Relaxed point defects in Zr3N4 (C2/c)

Each is one defect in a periodic cell, named by the atoms that it adds and removes. Nearby atoms may have rearranged, and its site needn't be the most stable one. Unless it was free, the lattice is the bulk crystal's, which may come from another functional.

One interstitial H atom (HN24Zr18), relaxed in r2SCAN with the lattice free:
43
Lattice="9.6867 -6.3163 0.0545 -9.6871 12.6713 -4.6634 -19.3096 25.3626 -0.0822" pbc="T T T"
N -2.547 7.29 -3.652
N -5.75 13.633 -3.66
N -18.559 26.216 -3.626
Zr -16.82 27.673 -3.572
Zr -23.356 31.046 -3.561
Zr -4.015 8.859 -3.477
N -5.745 10.249 -3.499
Zr -7.227 12.009 -3.483
Zr -10.479 14.86 -3.505
Zr -7.257 15.193 -3.459
N -11.994 16.558 -3.499
N -8.983 16.558 -3.486
Zr -10.592 18.227 -3.514
Zr -13.709 21.197 -3.5
N -15.21 22.923 -3.522
Zr -20.15 27.828 -3.526
N -21.827 29.237 -3.531
N -18.412 29.252 -3.54
N -24.817 32.671 -3.379
N -8.714 13.625 -3.269
N -11.936 19.967 -3.311
H -18.078 25.692 -2.88
N -7.398 11.793 -1.368
N -10.606 18.126 -1.385
N 5.508 -0.858 -1.32
Zr -2.424 4.179 -1.237
Zr -8.868 13.401 -1.179
N -7.318 15.223 -1.151
Zr -12.084 16.573 -1.159
Zr -12.041 19.781 -1.187
N -13.563 21.556 -1.208
Zr -15.272 22.982 -1.25
Zr 4.022 0.811 -1.126
N -0.898 2.475 -1.145
N 2.542 2.539 -1.123
Zr 0.821 3.912 -1.148
N -4.119 8.864 -1.141
Zr -5.621 10.556 -1.118
N -10.346 15.152 -1.121
Zr -8.842 16.89 -1.135
N -0.675 5.473 -0.954
N -13.567 18.133 -1.002
N -16.806 24.523 -1.039
